Relaxed structures: Al0.3125Ga0.6875N/In0.0625Al0.9375N on AlN(0001)

Each layer is strained to the substrate's lattice, and an alloy is one quasirandom cell.

A superlattice of the two layers (Al31Ga15In2N48), relaxed in r2SCAN:
96
Lattice="6.204 0 0 -3.102 5.3728 0 0 0 30.6414" pbc="T T T"
N 3.1 3.621 0.639
N 1.532 0.87 0.674
N 4.671 0.867 0.667
N 0.002 3.597 0.693
Al -0.003 1.789 1.26
Ga 3.104 1.794 1.307
Al -1.553 4.475 1.284
Al 1.553 4.479 1.294
N -0.035 1.769 3.159
N 3.134 1.771 3.248
N -1.553 4.476 3.164
N 1.552 4.515 3.184
Al 4.665 0.893 3.84
Ga 0 3.574 3.835
Ga 1.537 0.894 3.851
Ga 3.1 3.589 3.856
N 4.693 0.913 5.741
N 1.516 0.913 5.804
N 0.001 3.541 5.79
N 3.103 3.584 5.793
Al -0.005 1.788 6.425
Ga 3.111 1.782 6.431
Ga -1.544 4.477 6.445
Ga 1.546 4.485 6.433
N -0.003 1.793 8.319
N 3.104 1.787 8.385
N -1.546 4.477 8.39
N 1.545 4.479 8.379
Ga 1.539 0.901 9.041
Ga 4.664 0.899 9.043
Ga 3.099 3.584 9.04
Ga 0.002 3.57 9.052
N 1.511 0.881 11
N 4.691 0.878 10.995
N 0.001 3.576 11.022
N 3.098 3.621 10.989
Al -0.004 1.79 11.63
Ga 3.103 1.795 11.611
Al -1.555 4.475 11.593
Al 1.553 4.478 11.605
N -0.037 1.77 13.533
N -1.563 4.47 13.473
N 1.558 4.511 13.494
N 3.133 1.782 13.553
Ga 1.558 0.881 14.169
Al 4.641 0.881 14.162
Ga -0.001 3.6 14.158
Ga 3.098 3.589 14.202
N 4.531 0.821 16.04
N 1.667 0.821 16.102
N -0.003 3.721 16.095
N 3.101 3.583 16.189
In -0.012 1.786 16.807
Al 3.107 1.773 16.752
Al -1.543 4.48 16.77
Al 1.539 4.488 16.757
N 3.107 1.782 18.672
N -1.543 4.479 18.682
N 1.546 4.484 18.675
N 0 1.79 18.912
Al 1.574 0.884 19.348
Al 3.102 3.58 19.28
Al 4.634 0.884 19.354
Al 0.002 3.605 19.351
N 1.565 0.889 21.232
N 4.642 0.889 21.236
N 0.002 3.596 21.234
N 3.103 3.581 21.179
Al 0.002 1.791 21.813
Al 3.103 1.8 21.824
Al -1.558 4.473 21.822
Al 1.561 4.473 21.824
N 0.001 1.792 23.723
N 3.103 1.807 23.702
N -1.563 4.471 23.701
N 1.566 4.471 23.702
Al 1.568 0.888 24.298
Al 4.639 0.888 24.297
Al 0.001 3.601 24.295
Al 3.104 3.583 24.339
N 1.673 0.828 26.167
N 4.533 0.828 26.167
N 0 3.724 26.163
N 3.103 3.584 26.254
Al -1.539 4.485 26.849
Al 1.541 4.485 26.847
In 0.001 1.795 26.9
Al 3.103 1.781 26.851
N 3.102 1.788 28.771
N -1.544 4.481 28.767
N 1.545 4.48 28.763
N 0.001 1.796 29
Al 1.571 0.884 29.438
Al 4.634 0.883 29.435
Al 0.002 3.609 29.446
Al 3.101 3.586 29.376

A superlattice of the two layers (Al30Ga17InN48), relaxed in r2SCAN:
96
Lattice="6.204 0 0 -3.102 5.3728 0 0 0 30.6414" pbc="T T T"
N -0.036 1.769 0.603
N 3.135 1.771 0.629
N -1.553 4.476 0.609
N 1.551 4.515 0.629
Ga 1.545 0.898 1.282
Al 4.656 0.897 1.274
Ga 0 3.574 1.28
Ga 3.101 3.58 1.285
N 1.518 0.914 3.239
N 4.687 0.915 3.179
N 0 3.541 3.235
N 3.103 3.58 3.225
Al -0.007 1.786 3.863
Ga 3.109 1.784 3.877
Ga -1.548 4.476 3.886
Ga 1.548 4.484 3.873
N -0.003 1.791 5.762
N 3.104 1.788 5.832
N -1.548 4.475 5.835
N 1.548 4.477 5.823
Ga 1.541 0.899 6.486
Ga 4.663 0.896 6.488
Ga 0.002 3.57 6.493
Ga 3.1 3.583 6.497
N 1.516 0.88 8.447
N 4.691 0.876 8.442
N 0.003 3.577 8.467
N 3.1 3.618 8.458
Al -0.001 1.79 9.066
Ga 3.106 1.786 9.079
Al -1.547 4.477 9.052
Al 1.549 4.479 9.064
N -1.547 4.48 10.941
N -0.034 1.771 10.958
N 3.136 1.768 11.027
N 1.548 4.518 10.963
Ga 1.541 0.893 11.642
Al 4.664 0.892 11.631
Ga 0.001 3.579 11.63
Ga 3.103 3.591 11.63
N 4.693 0.914 13.533
N 1.516 0.914 13.595
N 0.001 3.543 13.588
N 3.104 3.586 13.573
Al -0.006 1.788 14.222
Ga 3.111 1.786 14.221
Ga -1.548 4.478 14.242
Ga 1.55 4.486 14.229
N -0.003 1.791 16.125
N 3.105 1.79 16.182
N -1.55 4.478 16.195
N 1.55 4.481 16.187
Al 1.544 0.902 16.764
Al 4.659 0.901 16.769
Al 0.001 3.574 16.767
Al 3.101 3.582 16.768
N 1.546 0.901 18.658
N 4.658 0.9 18.661
N 0.001 3.577 18.659
N 3.101 3.582 18.651
Al 0 1.792 19.279
Al 3.102 1.797 19.255
Al -1.555 4.477 19.252
Al 1.555 4.476 19.255
N 3.102 1.802 21.14
N -1.559 4.474 21.138
N 1.559 4.474 21.14
N 0 1.792 21.181
Al 1.569 0.886 21.746
Al 4.635 0.886 21.746
Al 0 3.604 21.746
Al 3.102 3.583 21.771
N 1.672 0.826 23.617
N 4.532 0.827 23.617
N -0.001 3.723 23.617
N 3.102 3.583 23.694
Al 3.102 1.781 24.299
Al -1.542 4.484 24.301
Al 1.541 4.483 24.299
In 0 1.792 24.351
N 3.101 1.787 26.218
N -1.547 4.48 26.222
N 1.547 4.48 26.218
N 0 1.792 26.457
Al 3.1 3.582 26.838
Al 1.572 0.885 26.895
Al 4.631 0.883 26.891
Al 0.001 3.607 26.896
N 3.099 3.581 28.748
N 1.565 0.889 28.78
N 4.637 0.886 28.772
N 0.001 3.597 28.78
Al -0.004 1.789 29.346
Al 3.104 1.791 29.382
Al -1.553 4.476 29.372
Al 1.552 4.48 29.382
